Relaxed surfaces of Pd15AgSn4 (P4/mmm)

Miller indices refer to the conventional cell with roughly a = 4.0 Å, c = 20.1 Å. A slab's termination, or an adsorbate's site, needn't be the most stable one. Unless it was free, the lattice is the bulk crystal's, which may come from another functional.

A (115) slab with OH added as an adsorbate (4 Ag, 1 H, 1 O, 60 Pd and 16 Sn atoms), relaxed in RPBE with the first 40 atoms held:
82
Lattice="5.7661 0 0 2.883 24.8498 0 0 0 21.5253" pbc="T T F"
Ag 5.766 21.496 5.936
Pd 2.883 1.606 6.013
Sn 5.766 1.617 6.006
Pd 1.443 4.093 6.019
Pd 4.323 4.093 6.019
Sn 2.883 6.585 6.014
Pd 5.766 6.586 6.028
Pd 1.439 9.077 6.041
Pd 4.327 9.077 6.041
Pd 2.883 11.578 6.038
Sn 5.766 11.574 6.043
Pd 5.766 16.558 6.013
Pd 4.311 18.994 6.043
Pd 7.221 18.994 6.043
Pd 4.302 24 6.021
Pd 7.23 24 6.021
Pd 4.327 14.072 6.073
Pd 7.205 14.072 6.073
Sn 2.883 16.567 6.053
Pd 2.883 21.502 6.053
Pd 1.45 2.42 8.339
Pd 4.316 2.42 8.339
Pd 2.883 4.914 8.35
Sn 5.766 4.907 8.302
Sn 2.883 9.909 8.322
Pd 4.314 17.342 8.342
Pd 7.218 17.342 8.342
Pd 5.766 19.847 8.338
Pd 4.336 22.306 8.346
Pd 7.197 22.306 8.346
Sn 5.766 24.731 8.274
Pd 1.439 7.406 8.356
Pd 4.327 7.406 8.356
Pd 5.766 9.887 8.371
Pd 1.44 12.385 8.367
Pd 4.326 12.385 8.367
Pd 2.883 14.846 8.372
Sn 5.766 14.952 8.376
Ag 2.883 19.826 8.355
Pd 2.883 24.794 8.363
Pd 5.766 3.299 10.622
Pd 1.416 0.767 10.702
Pd 4.351 0.767 10.702
Sn 2.883 3.238 10.708
Pd 1.443 5.762 10.666
Pd 4.323 5.762 10.666
Pd 2.883 8.251 10.675
Sn 5.766 8.254 10.729
Pd 1.448 10.737 10.69
Pd 4.318 10.737 10.69
Pd 5.766 13.209 10.669
Pd 4.312 15.685 10.68
Pd 7.221 15.685 10.68
Pd 2.883 18.139 10.686
Ag 5.766 18.164 10.665
Pd 4.332 20.648 10.68
Pd 7.2 20.648 10.68
Sn 2.883 23.054 10.661
Pd 5.766 23.148 10.671
Sn 2.883 13.264 10.758
Pd 2.883 1.574 12.962
Sn 5.766 1.709 13.034
Pd 1.44 4.114 12.983
Pd 4.326 4.114 12.983
Sn 2.883 6.587 13.021
Pd 5.766 6.591 12.999
Pd 1.447 9.072 13.02
Pd 4.319 9.072 13.02
Pd 2.883 11.549 13.028
Sn 5.766 11.534 13.04
Pd 4.349 13.991 13.019
Pd 7.183 13.991 13.019
Pd 5.766 16.47 12.975
Pd 4.337 18.96 12.984
Pd 7.195 18.96 12.984
Pd 2.883 21.362 13.026
Sn 5.766 21.365 12.975
Pd 4.355 23.793 12.968
Pd 7.177 23.793 12.968
Ag 2.883 16.479 13.1
O 2.883 24.807 14.478
H 2.883 24.717 15.447

A (115) slab with OH added as an adsorbate (4 Ag, 1 H, 1 O, 60 Pd and 16 Sn atoms), relaxed in RPBE with the first 40 atoms held:
82
Lattice="5.7661 0 0 2.883 24.8498 0 0 0 21.5253" pbc="T T F"
Ag 5.766 21.496 5.936
Pd 2.883 1.606 6.013
Sn 5.766 1.617 6.006
Pd 1.443 4.093 6.019
Pd 4.323 4.093 6.019
Sn 2.883 6.585 6.014
Pd 5.766 6.586 6.028
Pd 1.439 9.077 6.041
Pd 4.327 9.077 6.041
Pd 2.883 11.578 6.038
Sn 5.766 11.574 6.043
Pd 5.766 16.558 6.013
Pd 4.311 18.994 6.043
Pd 7.221 18.994 6.043
Pd 4.302 24 6.021
Pd 7.23 24 6.021
Pd 4.327 14.072 6.073
Pd 7.205 14.072 6.073
Sn 2.883 16.567 6.053
Pd 2.883 21.502 6.053
Pd 1.45 2.42 8.339
Pd 4.316 2.42 8.339
Pd 2.883 4.914 8.35
Sn 5.766 4.907 8.302
Sn 2.883 9.909 8.322
Pd 4.314 17.342 8.342
Pd 7.218 17.342 8.342
Pd 5.766 19.847 8.338
Pd 4.336 22.306 8.346
Pd 7.197 22.306 8.346
Sn 5.766 24.731 8.274
Pd 1.439 7.406 8.356
Pd 4.327 7.406 8.356
Pd 5.766 9.887 8.371
Pd 1.44 12.385 8.367
Pd 4.326 12.385 8.367
Pd 2.883 14.846 8.372
Sn 5.766 14.952 8.376
Ag 2.883 19.826 8.355
Pd 2.883 24.794 8.363
Sn 2.888 23.06 10.643
Pd 1.44 0.767 10.657
Pd 4.325 0.766 10.656
Sn 2.885 3.244 10.703
Pd 5.769 3.264 10.653
Pd 1.445 5.742 10.668
Pd 4.331 5.743 10.666
Pd 2.889 8.235 10.674
Sn 5.774 8.24 10.726
Pd 1.455 10.723 10.685
Pd 4.326 10.723 10.685
Pd 5.774 13.199 10.655
Sn 2.894 13.26 10.746
Pd 4.331 15.679 10.673
Pd 7.214 15.69 10.701
Pd 2.905 18.149 10.692
Ag 5.776 18.165 10.693
Pd 4.334 20.633 10.707
Pd 7.203 20.665 10.669
Pd 5.76 23.149 10.659
Pd 7.281 19.051 12.945
Pd 2.885 1.593 12.984
Sn 5.768 1.596 12.987
Pd 1.442 4.082 12.99
Pd 4.33 4.085 12.985
Sn 2.888 6.57 13.014
Pd 5.77 6.564 12.997
Pd 1.459 9.05 13.009
Pd 4.335 9.054 13.008
Pd 2.886 11.534 13.013
Sn 5.774 11.522 13.026
Pd 4.37 13.973 12.992
Pd 7.192 13.979 12.988
Ag 2.884 16.467 13.047
Pd 5.823 16.488 13.036
Pd 2.898 21.501 12.981
Sn 5.802 21.477 12.974
Pd 4.335 23.962 12.961
Pd 7.216 23.965 12.957
Pd 4.408 19.109 13.079
O 4.853 17.622 14.61
H 5.555 17.977 15.183

A (115) slab (5 Ag, 75 Pd and 20 Sn atoms), relaxed in r2SCAN:
100
Lattice="5.6638 0 0 2.8319 24.3822 0 0 0 23.7065" pbc="T T F"
Sn 5.664 1.558 7.244
Ag 5.664 21.08 7.209
Pd 2.832 1.559 7.268
Pd 1.418 4.001 7.286
Pd 4.246 4.001 7.286
Sn 2.832 6.454 7.268
Pd 5.664 6.455 7.296
Pd 1.415 8.9 7.307
Pd 4.249 8.9 7.307
Pd 2.832 11.351 7.296
Sn 5.664 11.362 7.293
Pd 4.251 13.807 7.316
Pd 7.077 13.807 7.316
Pd 5.664 16.246 7.269
Sn 2.832 16.261 7.294
Pd 4.231 18.647 7.297
Pd 7.096 18.647 7.297
Pd 2.832 21.09 7.301
Pd 4.234 23.528 7.259
Pd 7.093 23.528 7.259
Pd 1.42 2.353 9.546
Pd 4.244 2.353 9.546
Sn 5.664 4.797 9.538
Sn 5.664 24.237 9.491
Pd 2.832 24.31 9.547
Pd 2.832 4.812 9.559
Pd 1.416 7.256 9.568
Pd 4.248 7.256 9.568
Sn 2.832 9.722 9.562
Pd 5.664 9.704 9.575
Pd 1.417 12.156 9.572
Pd 4.246 12.156 9.572
Pd 2.832 14.579 9.571
Sn 5.664 14.664 9.574
Pd 4.242 17.023 9.558
Pd 7.086 17.023 9.558
Ag 2.832 19.454 9.575
Pd 5.664 19.457 9.564
Pd 4.26 21.874 9.555
Pd 7.068 21.874 9.555
Pd 1.412 0.71 11.839
Pd 4.252 0.71 11.839
Sn 2.832 3.146 11.839
Pd 5.664 3.166 11.845
Pd 5.664 12.93 11.843
Pd 4.255 15.374 11.838
Pd 7.072 15.374 11.838
Sn 2.832 22.592 11.789
Pd 1.416 5.613 11.853
Pd 4.248 5.613 11.853
Pd 2.832 8.059 11.862
Sn 5.664 8.08 11.867
Pd 1.42 10.516 11.868
Pd 4.244 10.516 11.868
Sn 2.832 13.015 11.918
Pd 2.832 17.804 11.853
Ag 5.664 17.804 11.853
Pd 4.255 20.234 11.869
Pd 7.072 20.234 11.869
Pd 5.664 22.678 11.863
Pd 2.832 1.522 14.132
Sn 5.664 1.504 14.145
Pd 1.416 3.969 14.138
Pd 4.248 3.969 14.138
Pd 5.664 6.414 14.147
Ag 2.832 16.154 14.131
Pd 5.664 16.151 14.142
Pd 4.242 18.584 14.148
Pd 7.086 18.584 14.148
Sn 5.664 20.944 14.133
Pd 2.832 21.029 14.135
Pd 4.246 23.452 14.134
Pd 7.081 23.452 14.134
Sn 2.832 6.428 14.169
Pd 1.412 8.872 14.161
Pd 4.252 8.872 14.161
Pd 2.832 11.297 14.159
Sn 5.664 11.371 14.215
Pd 4.26 13.734 14.151
Pd 7.068 13.734 14.151
Pd 1.417 2.325 16.399
Pd 4.246 2.325 16.399
Pd 2.832 4.771 16.411
Sn 5.664 4.772 16.438
Pd 1.414 7.224 16.421
Pd 4.25 7.224 16.421
Pd 5.664 9.666 16.438
Pd 1.43 12.08 16.448
Pd 4.234 12.08 16.448
Pd 2.832 14.518 16.405
Pd 4.231 16.961 16.41
Pd 7.096 16.961 16.41
Sn 2.832 19.346 16.413
Pd 5.664 19.362 16.438
Pd 4.251 21.801 16.391
Pd 7.077 21.801 16.391
Sn 5.664 24.246 16.413
Pd 2.832 24.256 16.411
Sn 2.832 9.667 16.462
Ag 5.664 14.527 16.498

A (113) slab (4 Ag, 60 Pd and 16 Sn atoms), relaxed in r2SCAN with the first 32 atoms held:
80
Lattice="5.6638 0 0 2.8319 21.5911 0 0 0 24.3006" pbc="T T F"
Pd 2.832 6.177 10.321
Sn 5.664 6.168 10.317
Pd 4.248 16.983 10.325
Pd 7.08 16.983 10.325
Pd 1.416 3.78 10.835
Pd 4.248 3.78 10.835
Pd 5.664 14.603 10.847
Sn 2.832 14.666 10.874
Sn 2.832 1.354 11.337
Pd 5.664 1.417 11.364
Pd 4.248 12.239 11.375
Pd 7.08 12.239 11.375
Pd 2.832 9.843 11.89
Sn 5.664 9.852 11.894
Pd 4.248 20.627 11.885
Pd 7.08 20.627 11.885
Pd 1.416 7.453 12.407
Pd 4.248 7.453 12.407
Ag 2.832 18.248 12.407
Pd 5.664 18.248 12.407
Sn 2.832 5.053 12.92
Pd 5.664 5.062 12.924
Pd 4.248 15.869 12.929
Pd 7.08 15.869 12.929
Pd 1.416 2.666 13.439
Pd 4.248 2.666 13.439
Pd 2.832 13.489 13.45
Sn 5.664 13.551 13.477
Sn 5.664 0.24 13.94
Pd 2.832 0.302 13.967
Pd 4.248 11.125 13.979
Pd 7.08 11.125 13.979
Ag 2.832 20.386 7.266
Pd 5.664 20.393 7.333
Pd 1.423 9.567 7.36
Pd 4.24 9.567 7.36
Sn 2.832 7.245 7.765
Pd 5.664 7.237 7.805
Pd 4.268 18.046 7.787
Pd 7.059 18.046 7.787
Pd 1.414 4.881 8.271
Pd 4.249 4.881 8.271
Pd 2.832 15.733 8.258
Sn 5.664 15.746 8.275
Sn 5.664 2.511 8.725
Pd 2.832 2.528 8.771
Pd 4.248 13.388 8.809
Pd 7.08 13.388 8.809
Pd 1.403 0.201 9.235
Pd 4.261 0.201 9.235
Sn 2.832 11.038 9.198
Pd 5.664 10.99 9.282
Pd 2.832 19.38 9.829
Ag 5.664 19.38 9.843
Pd 1.413 8.578 9.857
Pd 4.251 8.578 9.857
Pd 4.254 19.495 14.444
Pd 7.074 19.495 14.444
Sn 2.832 8.724 14.485
Pd 5.664 8.73 14.451
Pd 2.832 17.083 15.037
Pd 1.395 6.291 15.06
Pd 4.269 6.291 15.06
Ag 5.664 17.069 15.054
Pd 2.832 3.947 15.492
Sn 5.664 3.897 15.521
Pd 4.226 14.724 15.524
Pd 7.102 14.724 15.524
Pd 1.418 1.563 15.994
Pd 4.246 1.563 15.994
Pd 5.664 12.403 16.028
Sn 2.832 12.418 16.067
Pd 1.42 10.058 16.526
Pd 4.244 10.058 16.526
Pd 2.832 20.827 16.496
Sn 5.664 20.767 16.516
Pd 4.246 18.512 16.945
Pd 7.082 18.512 16.945
Pd 2.832 7.681 16.981
Sn 5.664 7.756 16.969

A (001) slab (1 Ag, 15 Pd and 4 Sn atoms), relaxed in r2SCAN with the first 8 atoms held:
20
Lattice="4.0049 0 0 0 4.0049 0 0 0 32.2676" pbc="T T F"
Pd 2.002 0 13.13
Pd 0 2.002 13.13
Pd 0 0 15.131
Sn 2.002 2.002 15.121
Pd 2.002 0 17.125
Pd 0 2.002 17.125
Pd 0 0 19.119
Sn 2.002 2.002 19.129
Ag 2.002 2.002 7.191
Pd 0 0 7.266
Pd 2.002 0 9.186
Pd 0 2.002 9.186
Sn 2.002 2.002 11.105
Pd 0 0 11.163
Pd 2.002 0 21.119
Pd 0 2.002 21.119
Pd 0 0 23.085
Sn 2.002 2.002 23.168
Pd 2.002 0 25.02
Pd 0 2.002 25.02

A (112) slab (4 Ag, 60 Pd and 16 Sn atoms), relaxed in r2SCAN with the first 32 atoms held:
80
Lattice="5.6638 0 0 0 20.6417 0 0 0 25.0249" pbc="T T F"
Pd 1.416 7.601 10.467
Pd 4.248 7.601 10.467
Pd 0 13.721 10.741
Sn 2.832 13.786 10.759
Pd 1.416 19.828 11.011
Pd 4.248 19.828 11.011
Sn 0 5.286 11.279
Pd 2.832 5.295 11.281
Pd 1.416 11.442 11.563
Pd 4.248 11.442 11.563
Pd 0 17.534 11.829
Ag 2.832 17.534 11.829
Pd 1.416 2.983 12.094
Pd 4.248 2.983 12.094
Sn 0 9.14 12.378
Pd 2.832 9.13 12.376
Pd 1.416 15.239 12.646
Pd 4.248 15.239 12.646
Sn 2.832 0.639 12.898
Pd 0 0.705 12.917
Pd 1.416 6.824 13.19
Pd 4.248 6.824 13.19
Pd 2.832 12.944 13.464
Sn 0 13.009 13.483
Pd 1.416 19.051 13.734
Pd 4.248 19.051 13.734
Pd 0 4.518 14.005
Sn 2.832 4.509 14.002
Pd 1.416 10.665 14.286
Pd 4.248 10.665 14.286
Ag 0 16.757 14.552
Pd 2.832 16.757 14.552
Pd 1.418 16.691 7.354
Pd 4.246 16.691 7.354
Sn 2.832 2.149 7.595
Pd 0 2.208 7.574
Pd 1.42 8.338 7.882
Pd 4.243 8.338 7.882
Sn 0 14.515 8.061
Pd 2.832 14.458 8.09
Pd 1.438 20.584 8.316
Pd 4.226 20.584 8.316
Pd 0 6.062 8.598
Sn 2.832 6.095 8.575
Pd 1.407 12.225 8.877
Pd 4.257 12.225 8.877
Ag 0 18.332 9.07
Pd 2.832 18.334 9.078
Pd 1.431 3.801 9.322
Pd 4.233 3.801 9.322
Sn 2.832 9.971 9.565
Pd 0 9.921 9.663
Pd 1.412 16.028 9.965
Pd 4.252 16.028 9.965
Sn 0 1.409 10.172
Pd 2.832 1.488 10.228
Pd 1.426 2.186 14.773
Pd 4.238 2.186 14.773
Pd 0 8.358 15.053
Sn 2.832 8.354 15.092
Pd 1.427 14.437 15.416
Pd 4.237 14.437 15.416
Sn 0 20.471 15.692
Pd 2.832 20.52 15.653
Pd 1.397 6.029 15.963
Pd 4.267 6.029 15.963
Pd 0 12.189 16.17
Sn 2.832 12.226 16.2
Pd 1.405 18.282 16.427
Pd 4.259 18.282 16.427
Sn 0 3.701 16.678
Pd 2.832 3.766 16.66
Pd 1.421 9.933 16.948
Pd 4.243 9.933 16.948
Pd 0 16.021 17.166
Ag 2.832 16.028 17.226
Pd 1.409 1.482 17.374
Pd 4.255 1.482 17.374
Pd 2.832 7.636 17.709
Sn 0 7.709 17.676
